Relaxed crystal structures

Fe2TaAl (I4/mmm), relaxed in r2SCAN:
{"group": "I4/mmm", "cell": {"a": 4.142, "c": 23.536}, "sites": [["Fe", "4c", 0, 0.5, 0], ["Fe", "8g", 0, 0.5, 0.1251], ["Fe", "4d", 0, 0.5, 0.25], ["Ta", "4e", 0, 0, 0.0642], ["Al", "4e", 0, 0, 0.1882], ["Ta", "4e", 0, 0, 0.3127], ["Al", "4e", 0, 0, 0.4387]]}

HfTiFe2 (Fm-3m), relaxed in r2SCAN:
{"group": "Fm-3m", "cell": {"a": 6.071}, "sites": [["Fe", "8c", 0.25, 0.25, 0.25], ["Hf", "4a", 0, 0, 0], ["Ti", "4b", 0.5, 0.5, 0.5]]}

Fe2VAl (R3m), relaxed in r2SCAN:
{"group": "R3m", "cell": {"a": 4, "c": 78.513}, "sites": [["Al", "3a", 0, 0, 0], ["Al", "3a", 0, 0, 0.0632], ["V", "3a", 0, 0, 0.1258], ["Al", "3a", 0, 0, 0.188], ["V", "3a", 0, 0, 0.2506], ["Al", "3a", 0, 0, 0.3129], ["V", "3a", 0, 0, 0.3761], ["Al", "3a", 0, 0, 0.4382], ["V", "3a", 0, 0, 0.5007], ["Al", "3a", 0, 0, 0.563], ["V", "3a", 0, 0, 0.6255], ["V", "3a", 0, 0, 0.6868], ["V", "3a", 0, 0, 0.7508], ["Al", "3a", 0, 0, 0.8131], ["V", "3a", 0, 0, 0.8756], ["Al", "3a", 0, 0, 0.9379], ["Fe", "3a", 0, 0, 0.032], ["Fe", "3a", 0, 0, 0.0943], ["Fe", "3a", 0, 0, 0.1567], ["Fe", "3a", 0, 0, 0.2191], ["Fe", "3a", 0, 0, 0.2815], ["Fe", "3a", 0, 0, 0.3457], ["Fe", "3a", 0, 0, 0.4069], ["Fe", "3a", 0, 0, 0.4692], ["Fe", "3a", 0, 0, 0.5316], ["Fe", "3a", 0, 0, 0.594], ["Fe", "3a", 0, 0, 0.6571], ["Fe", "3a", 0, 0, 0.7187], ["Fe", "3a", 0, 0, 0.7817], ["Fe", "3a", 0, 0, 0.8441], ["Fe", "3a", 0, 0, 0.9065], ["Fe", "3a", 0, 0, 0.9687]]}

Fe2VAl (P-3m1), relaxed in r2SCAN:
{"group": "P-3m1", "cell": {"a": 4.001, "c": 19.646}, "sites": [["Fe", "1a", 0, 0, 0], ["V", "2d", "1/3", "2/3", 0.0453], ["Fe", "2d", "1/3", "2/3", 0.9206], ["Al", "2c", 0, 0, 0.1258], ["Fe", "2d", "1/3", "2/3", 0.1654], ["V", "2d", "1/3", "2/3", 0.7889], ["Fe", "2c", 0, 0, 0.2484], ["Al", "2d", "1/3", "2/3", 0.2921], ["Fe", "2d", "1/3", "2/3", 0.6687], ["V", "2c", 0, 0, 0.3772], ["Fe", "2d", "1/3", "2/3", 0.4139], ["Al", "2d", "1/3", "2/3", 0.5409], ["Fe", "1b", 0, 0, 0.5]]}

Fe2VAl (R3m), relaxed in r2SCAN:
{"group": "R3m", "cell": {"a": 4, "c": 49.141}, "sites": [["Fe", "3a", 0, 0, 0], ["Al", "3a", 0, 0, 0.0504], ["Fe", "3a", 0, 0, 0.099], ["Al", "3a", 0, 0, 0.15], ["Fe", "3a", 0, 0, 0.2009], ["V", "3a", 0, 0, 0.2492], ["Fe", "3a", 0, 0, 0.3016], ["V", "3a", 0, 0, 0.3518], ["Fe", "3a", 0, 0, 0.3995], ["Al", "3a", 0, 0, 0.4507], ["Fe", "3a", 0, 0, 0.5012], ["Al", "3a", 0, 0, 0.55], ["Fe", "3a", 0, 0, 0.6005], ["V", "3a", 0, 0, 0.6488], ["Fe", "3a", 0, 0, 0.6983], ["V", "3a", 0, 0, 0.7513], ["Fe", "3a", 0, 0, 0.7999], ["V", "3a", 0, 0, 0.8495], ["Fe", "3a", 0, 0, 0.9007], ["Al", "3a", 0, 0, 0.9498]]}
